Relaxed structures: Fm-3m ZrC(100) on Fm-3m HoN(100)

5 cells of ZrC(100) on 5 of HoN(100), with [03-1] along [01-3]; the film is strained by +2.9% and +2.9% in the plane and −1.1% along its normal. The learned potential PET-MAD placed the film on the substrate, for up to three pairs of terminations. DFT then relaxed up to 6 Å on each side of the interface, with the rest of the substrate held and the rest of the film rigid, and the same atoms of each slab alone.

The interface (25 C, 50 Ho, 50 N and 25 Zr atoms), relaxed in r2SCAN+rVV10:
150
Lattice="3.4255 6.8509 0 -6.8509 3.4255 0 0 0 48" pbc="T T F"
Ho -1.713 1.711 7.002
N -3.43 3.423 7.044
N -0.004 3.423 7.044
Ho -5.138 5.136 7.002
Ho -1.713 5.136 7.002
Ho 1.713 5.136 7.002
N -3.43 6.848 7.044
N -0.004 6.848 7.044
N 3.421 6.848 7.044
Ho -1.713 8.562 7.002
N -1.717 1.713 9.378
Ho -6.849 3.425 9.396
Ho -3.423 3.425 9.396
Ho 0.002 3.425 9.396
N -5.142 5.138 9.378
N -1.717 5.138 9.378
N 1.709 5.138 9.378
Ho -3.423 6.851 9.396
Ho 0.002 6.851 9.396
N -1.717 8.563 9.378
N 0 0 11.866
Ho -1.713 1.713 11.866
N -3.425 3.425 11.866
N 0 3.425 11.866
Ho -5.138 5.138 11.866
Ho -1.713 5.138 11.866
Ho 1.713 5.138 11.866
N -3.425 6.851 11.866
N 0 6.851 11.866
Ho -1.713 8.564 11.866
Ho 0 0 14.288
N -1.713 1.713 14.288
Ho -3.425 3.425 14.288
Ho 0 3.425 14.288
N -5.138 5.138 14.288
N -1.713 5.138 14.288
N 1.713 5.138 14.288
Ho -3.425 6.851 14.288
Ho 0 6.851 14.288
N -1.713 8.564 14.288
N 0 0 16.71
Ho -1.713 1.713 16.71
N -3.425 3.425 16.71
N 0 3.425 16.71
Ho -5.138 5.138 16.71
Ho -1.713 5.138 16.71
Ho 1.713 5.138 16.71
N -3.425 6.851 16.71
N 0 6.851 16.71
Ho -1.713 8.564 16.71
Ho 0 0 19.132
N -1.713 1.713 19.132
Ho -3.425 3.425 19.132
Ho 0 3.425 19.132
N -5.138 5.138 19.132
N -1.713 5.138 19.132
N 1.713 5.138 19.132
Ho -3.425 6.851 19.132
Ho 0 6.851 19.132
N -1.713 8.564 19.132
N 0 0 21.554
Ho -1.713 1.713 21.554
N -3.425 3.425 21.554
N 0 3.425 21.554
Ho -5.138 5.138 21.554
Ho -1.713 5.138 21.554
Ho 1.713 5.138 21.554
N -3.425 6.851 21.554
N 0 6.851 21.554
Ho -1.713 8.564 21.554
Ho 0 0 23.976
N -1.713 1.713 23.976
Ho -3.425 3.425 23.976
Ho 0 3.425 23.976
N -5.138 5.138 23.976
N -1.713 5.138 23.976
N 1.713 5.138 23.976
Ho -3.425 6.851 23.976
Ho 0 6.851 23.976
N -1.713 8.564 23.976
N 0 3.426 26.346
Ho -1.697 1.737 26.407
N -3.453 3.409 26.427
Ho -1.689 5.123 26.407
Ho 1.698 5.115 26.407
Ho -5.162 5.154 26.407
N -3.397 6.868 26.427
N -0.017 6.879 26.428
Ho -1.713 8.564 26.371
N -3.409 10.249 26.427
N -1.622 1.676 28.698
N -1.751 5.049 28.699
N -5.101 5.23 28.697
N 1.622 5.176 28.698
Ho -3.491 3.477 28.766
Ho -3.36 6.8 28.766
Ho 3.373 6.786 28.767
Ho 0.051 6.918 28.766
Ho 0 3.427 28.899
N -1.713 8.566 28.966
Zr -1.713 8.572 31.5
C -0.001 3.434 31.631
C -2.152 6.211 31.65
C 0.648 8.135 31.65
Zr -0.427 1.062 31.74
Zr -2.374 3.863 31.74
C -4.701 4.084 31.65
C 2.775 5.586 31.65
Zr 0.426 5.808 31.741
Zr -4.478 6.435 31.741
C -0.343 1.047 33.933
C -2.389 3.778 33.933
Zr -4.802 4.084 33.946
C 0.342 5.823 33.933
Zr -2.051 6.212 33.947
C -4.463 6.518 33.933
Zr 0.648 8.237 33.946
C -1.713 8.573 33.943
Zr -4.075 8.911 33.947
Zr -0.001 3.435 33.96
Zr -0.343 1.038 36.272
C -2.741 1.38 36.272
C -0.001 3.436 36.272
Zr -2.399 3.778 36.272
C -4.797 4.121 36.272
C 2.74 5.491 36.272
Zr 0.342 5.833 36.272
C -2.056 6.176 36.272
Zr -4.454 6.519 36.272
Zr -1.714 8.574 36.272
C -0.346 1.036 38.604
Zr -2.742 1.382 38.571
Zr -0.002 3.437 38.571
C -2.401 3.776 38.604
Zr -4.798 4.122 38.571
Zr 2.738 5.492 38.571
C 0.339 5.831 38.604
Zr -2.057 6.177 38.571
C -4.457 6.516 38.604
C -1.716 8.572 38.604
Zr -0.347 1.036 40.828
Zr -2.403 3.777 40.828
Zr 0.338 5.832 40.828
Zr -4.458 6.517 40.828
Zr -1.717 8.572 40.828
C -2.74 1.377 40.894
C 0.001 3.432 40.894
C -4.795 4.117 40.894
C 2.741 5.487 40.894
C -2.055 6.173 40.894

The strained slab of Fm-3m ZrC(100) alone (25 C and 25 Zr atoms), relaxed in r2SCAN+rVV10:
50
Lattice="3.4255 6.8509 0 -6.8509 3.4255 0 0 0 22.4" pbc="T T F"
Zr -0.341 1.043 6.64
C -2.739 1.385 6.604
C 0.002 3.44 6.604
Zr -2.396 3.783 6.64
C -4.794 4.125 6.604
C 2.742 5.495 6.604
Zr 0.344 5.838 6.64
C -2.054 6.18 6.604
Zr -4.452 6.523 6.64
Zr -1.711 8.579 6.64
C -0.341 1.042 8.859
Zr -2.739 1.385 8.881
Zr 0.001 3.441 8.881
C -2.396 3.783 8.859
Zr -4.794 4.126 8.881
Zr 2.742 5.496 8.881
C 0.344 5.838 8.859
Zr -2.054 6.181 8.881
C -4.452 6.523 8.859
C -1.711 8.578 8.859
Zr -0.341 1.043 11.201
C -2.739 1.385 11.201
C 0.001 3.441 11.201
Zr -2.396 3.783 11.201
C -4.794 4.126 11.201
C 2.742 5.496 11.201
Zr 0.344 5.838 11.201
C -2.054 6.181 11.201
Zr -4.452 6.524 11.201
Zr -1.711 8.579 11.201
C -0.344 1.041 13.533
Zr -2.74 1.387 13.5
Zr 0 3.442 13.5
C -2.399 3.781 13.533
Zr -4.795 4.127 13.5
Zr 2.741 5.497 13.5
C 0.341 5.836 13.533
Zr -2.055 6.182 13.5
C -4.455 6.521 13.533
C -1.714 8.577 13.533
Zr -0.345 1.042 15.757
C -2.738 1.382 15.822
C 0.003 3.437 15.822
Zr -2.4 3.782 15.757
C -4.793 4.122 15.822
C 2.743 5.492 15.822
Zr 0.34 5.837 15.757
C -2.052 6.178 15.822
Zr -4.456 6.522 15.757
Zr -1.715 8.578 15.757
